Relaxed crystal structures

KMgAlP2 (I-4m2), relaxed in LAK:
{"group": "I-4m2", "cell": {"a": 4.102, "c": 13.983}, "sites": [["K", "2a", 0, 0, 0], ["Mg", "2c", 0, 0.5, 0.25], ["Al", "2d", 0, 0.5, 0.75], ["P", "4e", 0, 0, 0.35]]}

KSrP (P63/mmc), relaxed in LAK:
{"group": "P6_3/mmc", "cell": {"a": 5.393, "c": 6.732}, "sites": [["K", "2a", 0, 0, 0], ["Sr", "2d", "1/3", "2/3", 0.75], ["P", "2c", "1/3", "2/3", 0.25]]}

KBaP (P63/mmc), relaxed in LAK:
{"group": "P6_3/mmc", "cell": {"a": 5.594, "c": 7.062}, "sites": [["K", "2a", 0, 0, 0], ["Ba", "2d", "1/3", "2/3", 0.75], ["P", "2c", "1/3", "2/3", 0.25]]}

Cs2P3 (Fmmm), relaxed in LAK:
{"group": "Fmmm", "cell": {"a": 10.131, "b": 15.169, "c": 9.541}, "sites": [["Cs", "8g", 0.2902, 0, 0], ["Cs", "8f", 0.25, 0.25, 0.25], ["P", "8h", 0, 0.1426, 0], ["P", "16m", 0, 0.0708, 0.1944]]}

K2Mg3SiP4 (C222), relaxed in LAK:
{"group": "C222", "cell": {"a": 5.885, "b": 13.936, "c": 5.903}, "sites": [["K", "4k", 0.25, 0.25, 0.7685], ["Si", "2a", 0, 0, 0], ["Mg", "2b", 0, 0.5, 0], ["Mg", "2c", 0.5, 0, 0.5], ["Mg", "2d", 0, 0, 0.5], ["P", "8l", 0.2244, 0.0983, 0.2249]]}

KMgAlP2 (Cmme), relaxed in LAK:
{"group": "Cmme", "cell": {"a": 5.84, "b": 13.962, "c": 5.863}, "sites": [["K", "4g", 0, 0.25, 0.7634], ["Al", "4a", 0.25, 0, 0], ["Mg", "4b", 0.25, 0, 0.5], ["P", "8m", 0, 0.0979, 0.2275]]}

KMgAlP2 (Cccm), relaxed in LAK:
{"group": "Cccm", "cell": {"a": 5.855, "b": 13.933, "c": 5.841}, "sites": [["K", "4f", 0.25, 0.75, 0], ["Al", "4a", 0, 0, 0.25], ["Mg", "4b", 0, 0.5, 0.25], ["P", "8l", 0.2271, 0.0983, 0]]}

KMgAlP2 (C2/m), relaxed in LAK:
{"group": "C2/m", "cell": {"a": 14.645, "b": 4.114, "c": 8.308, "beta": 107.52}, "sites": [["K", "4i", 0.4979, 0, 0.2633], ["Al", "4i", 0.245, 0, 0.8676], ["Mg", "4i", 0.2513, 0, 0.3787], ["P", "4i", 0.8451, 0, 0.9366], ["P", "4i", 0.8519, 0, 0.4169]]}

KMgP (P63/mmc), relaxed in LAK:
{"group": "P6_3/mmc", "cell": {"a": 4.336, "c": 10.011}, "sites": [["K", "2a", 0, 0, 0], ["Mg", "2d", "1/3", "2/3", 0.75], ["P", "2c", "1/3", "2/3", 0.25]]}

KZnP (P-6m2), relaxed in LAK:
{"group": "P-6m2", "cell": {"a": 4.102, "c": 5.09}, "sites": [["K", "1a", 0, 0, 0], ["Zn", "1d", "1/3", "2/3", 0.5], ["P", "1f", "2/3", "1/3", 0.5]]}

KMgAlP2 (C2/m), relaxed in LAK:
{"group": "C2/m", "cell": {"a": 14.516, "b": 4.118, "c": 8.275, "beta": 105.97}, "sites": [["K", "2b", 0, 0.5, 0], ["K", "2d", 0, 0.5, 0.5], ["Al", "4i", 0.2426, 0, 0.1278], ["Mg", "4i", 0.2546, 0, 0.6229], ["P", "4i", 0.8429, 0, 0.1617], ["P", "4i", 0.8546, 0, 0.6847]]}
